Relaxed surfaces of CuGaBPO6 (Cc)

Miller indices refer to the conventional cell with roughly a = 7.6 Å, b = 16.7 Å, c = 5.4 Å, beta = 114.9°. A slab's termination, or an adsorbate's site, needn't be the most stable one. Unless it was free, the lattice is the bulk crystal's, which may come from another functional.

A (010) slab (8 B, 8 Cu, 8 Ga, 48 O and 8 P atoms), relaxed in r2SCAN:
80
Lattice="5.2827 0 0 1.1635 13.5466 0 0 0 30.641" pbc="T T F"
Cu 2.339 1.732 8.652
O 1.288 7.396 8.843
O 4.314 6.573 8.895
O 3.534 0.349 9.034
O 2.474 13.019 9.014
O 0.543 2.255 9.159
Cu 3.122 5.108 9.183
O 3.734 9.296 9.311
O 1.349 4.581 9.375
B 5.511 6.913 9.505
Ga 2.908 7.681 9.549
Ga 5.221 0.427 9.621
O 4.351 11.642 9.67
B 3.715 12.979 9.677
P 0.735 3.448 10.151
P 3.81 10.396 10.369
O 4.608 3.798 10.702
O 5.565 6.895 10.922
O 2.411 10.6 10.977
O 3.636 13.37 11.159
O 1.662 3.044 11.315
O 3.141 7.421 11.395
O 0.073 0.554 11.463
O 4.809 10.026 11.493
P 4.48 7.058 12.043
P 1.382 0.176 12.179
Ga 4.274 3.991 12.525
B 1.638 2.776 12.788
Ga 2.142 10.806 12.778
O 4.402 5.783 12.856
B 4.782 9.608 12.922
O 1.871 1.353 13.036
O 4.967 8.136 13.002
O 2.307 12.584 13.167
O 0.381 3.185 13.383
O 2.749 3.51 13.37
O 3.551 9.967 13.591
O 5.921 10.215 13.585
Cu 2.899 3.325 15.211
Cu 5.519 3.269 15.224
Cu 6.101 10.042 15.417
Cu 3.481 10.098 15.43
O 2.969 3.194 17.05
O 5.339 3.442 17.056
O 0.962 9.959 17.258
O 3.331 10.283 17.271
O 1.725 5.81 17.474
O 4.385 1.363 17.639
O 2.452 8.126 17.605
B 4.2 2.834 17.719
O 4.984 12.556 17.785
Ga 1.561 4.033 17.863
B 2.22 9.549 17.853
Ga 4.856 10.764 18.116
P 1.963 6.949 18.462
P 3.899 0.284 18.598
O 4.228 3.253 19.148
O 2.56 0.648 19.246
O 0.655 7.328 19.178
O 2.244 9.817 19.326
O 3.054 6.596 19.482
O 4.983 0.122 19.719
O 1.829 3.826 19.664
O 5.19 10.572 19.939
P 3.229 3.623 20.272
P 1.316 10.221 20.49
O 3.769 4.868 20.971
B 3.133 6.206 20.964
Ga 5.803 7.2 21.02
B 4.929 0.139 21.136
Ga 2.326 0.908 21.092
O 3.152 2.523 21.33
O 1.931 11.354 21.266
O 1.124 9.029 21.482
Cu 3.704 11.881 21.458
O 1.892 6.246 21.627
O 4.115 7.122 21.607
O 4.896 13.346 21.746
O 0.707 0.622 21.798
Cu 2.921 8.505 21.989

A (010) slab (4 B, 4 Cu, 4 Ga, 24 O and 4 P atoms), relaxed in r2SCAN with the first 22 atoms held:
40
Lattice="5.2827 0 0 -2.0596 6.7733 0 0 0 34.4041" pbc="T T F"
Cu 0.229 3.278 13.088
Cu 2.87 3.278 13.073
O 2.981 3.059 14.904
O 0.035 3.613 14.903
O 2.054 5.82 15.313
O 4.657 1.43 15.513
B 4.257 2.86 15.577
Ga 1.627 4.06 15.649
P 4.192 0.205 16.303
O 2.814 0.451 16.942
O 4.202 3.307 16.992
O 3.173 6.693 17.412
O 1.785 3.838 17.462
P 3.162 3.591 18.101
Ga 2.656 0.674 18.755
B 3.227 6.247 18.827
O 3.628 4.817 18.891
O 3.084 2.434 19.091
O 1.065 0.226 19.501
O 1.951 6.446 19.5
Cu -0.801 6.665 21.316
Cu 1.84 6.665 21.331
O 0.876 4.173 6.884
P 0.377 3.886 8.204
O -0.487 2.602 8.561
O -0.44 4.948 9.069
O 1.699 3.635 9.263
Ga 4.002 3.541 9.938
B 1.485 3.411 10.59
O 0.294 3.265 11.232
O 2.715 3.355 11.256
O 1.685 6.742 23.148
O -0.736 6.652 23.172
B 2.515 0.024 23.814
Ga 5.031 0.155 24.467
O 2.728 0.248 25.141
O 0.59 1.561 25.335
O -1.517 5.989 25.843
P 1.407 0.499 26.2
O 1.906 0.786 27.52

A (110) slab (4 B, 4 Cu, 4 Ga, 24 O and 4 P atoms), relaxed in r2SCAN with the first 15 atoms held:
40
Lattice="5.2827 0 0 1.6115 8.9114 0 0 0 27.1017" pbc="T T F"
O 5.318 7.311 11.137
O 3.084 2.99 11.639
O 4.202 5.263 11.648
Ga 1.627 6.791 11.835
P 3.162 4.345 12.333
O 1.785 5.03 12.318
O 2.054 7.772 13.335
O 3.628 4.08 13.767
P 2.132 7.296 14.782
O 3.173 6.162 14.94
B 3.227 4.683 15.065
O 6.037 6.799 15.253
O 1.951 4.136 15.505
O 2.598 8.492 15.615
O 4.288 4.346 16.017
O 4.607 4.916 7.032
P 4.371 4.752 8.449
O 2.956 4.241 8.89
O 5.393 3.644 9.111
B 5.33 2.311 9.318
O 4.679 5.981 9.34
O 4.15 1.613 9.379
O 1.246 1.68 9.577
Ga 2.722 2.749 9.842
Cu 2.939 8.802 10.042
Cu 5.57 8.855 10.173
O 2.976 7.075 10.621
B 4.265 6.387 10.668
Ga 5.892 5.214 16.211
Cu 1.863 2.531 16.417
Cu 4.477 2.549 16.458
B 0.586 0.016 16.993
O 4.604 0.757 16.969
O 1.68 0.951 17.393
Ga 3.152 0.018 17.771
O 1.108 5.534 17.916
O 2.228 7.792 17.861
O 5.159 7.531 18.727
P 1.313 6.826 18.76
O 1.853 6.623 20.088

A (11-1) slab (6 B, 6 Cu, 6 Ga, 36 O and 6 P atoms), relaxed in r2SCAN with the first 20 atoms held:
60
Lattice="7.0795 0 0 -2.7713 8.6215 0 0 0 27.289" pbc="T T F"
O 4.215 6.561 11.902
Ga 0.64 2.394 12.354
Cu 3.839 8.27 12.519
O 3.921 3.604 12.815
O 0.382 4.102 12.968
O 6.368 1.387 13.096
O 2.2 1.802 13.136
Ga 4.18 5.363 13.264
P 3.285 2.628 13.819
O -1.34 5.415 14.243
P -0.255 4.348 14.346
O 4.321 1.638 14.354
B 5.806 1.69 14.405
O 2.828 5.781 14.443
O -0.83 3.02 14.894
Cu 3.07 7.544 14.939
O 2.71 3.421 15.017
O 0.782 4.868 15.345
O 6.218 0.684 15.387
B 2.266 4.797 15.357
O -1.364 8.184 6.987
Cu 1.044 1.162 7.64
O -1.556 5.206 7.997
Ga 2.206 3.86 8.077
O 1.939 5.655 8.118
O 0.716 2.899 8.234
O 3.891 3.314 8.21
Ga -1.384 7.06 8.317
P 4.881 4.247 8.977
O 0.133 6.895 9.433
P 1.286 5.942 9.518
B 0.245 3.212 9.618
O 5.88 3.298 9.642
O 4.385 7.299 9.626
O 0.911 4.503 10.029
Cu 0.314 0.441 10.099
O 4.092 4.944 10.096
O 0.684 2.21 10.545
B 3.795 6.359 10.524
O 2.304 6.503 10.5
O 2.682 5.074 16.737
Ga 6.203 0.895 17.192
Cu 2.317 6.792 17.394
O 2.49 2.16 17.656
O 0.78 0.322 17.764
O 5.988 2.604 17.865
O 2.056 8.564 17.879
Ga 2.763 3.917 18.122
P 1.834 1.09 18.546
O 4.285 3.942 19.134
O 2.804 0.133 19.177
P 5.297 2.804 19.232
B 4.337 0.068 19.289
O 1.434 4.205 19.427
O 1.083 1.865 19.712
O 4.734 1.514 19.783
B 0.642 3.171 19.788
Cu 1.621 6.036 19.795
O -0.668 3.376 20.191
O 1.968 7.735 20.155

A (021) slab (6 B, 6 Cu, 6 Ga, 36 O and 6 P atoms), relaxed in r2SCAN with the first 24 atoms held:
60
Lattice="7.501 0 0 1.4807 9.5236 0 0 0 26.5235" pbc="T T F"
O 3.254 5.667 11.142
O 6.618 8.533 11.196
O 3.443 8.59 11.199
O 4.389 1.315 11.38
B 4.757 0.113 12.114
Cu 4.539 2.998 12.129
B 3.622 5.63 12.55
P 3.813 8.467 12.687
O 4.758 4.729 12.762
O 5.893 0.379 13
O 8.329 6.945 13.002
O 5.119 9.204 12.991
O 4.002 6.975 13.051
O 2.503 5.085 13.363
O 2.734 9.11 13.552
O 7.619 4.645 13.724
Ga 8.462 8.633 13.704
P 1.197 5.716 13.851
Cu 5.674 1.79 14.185
Ga 5.846 4.751 14.213
O 5.524 3.278 15.271
O 1.387 6.143 15.325
O 5.713 6.201 15.327
O 8.139 8.45 15.508
O 6.961 1.858 6.731
P 7.33 1.341 8.034
O 1.553 3.823 8.003
O 8.768 9.261 8.045
Cu 2.082 5.495 8.265
O 1.334 1.517 8.521
B 2.068 2.702 8.453
B 1.322 8.078 8.647
O 2.462 7.297 8.659
O 5.883 9.287 8.901
O 3.391 2.648 8.982
O 7.704 7.507 9.247
O 6.454 1.764 9.257
Ga 4.671 1.483 9.55
O 5.364 6.959 9.63
P 6.35 8.11 9.743
Cu 3.374 4.163 10.08
Ga 3.596 7.116 10.101
B 8.496 7.248 16.247
Cu 6.705 0.58 16.303
O 3.331 4.615 16.272
B 5.854 3.264 16.704
P 6.098 6.075 16.812
O 6.887 2.29 16.966
O 7.378 6.85 17.122
O 2.143 7.455 17.146
O 6.363 4.593 17.156
O 2.225 2.573 17.376
O 4.665 2.879 17.509
P 3.317 3.626 17.466
Ga 3.268 6.09 17.459
O 4.99 6.688 17.672
Ga 0.727 1.901 18.132
Cu 2.097 8.903 18.311
O 3.086 4.611 18.65
O 0.637 0.763 19.439
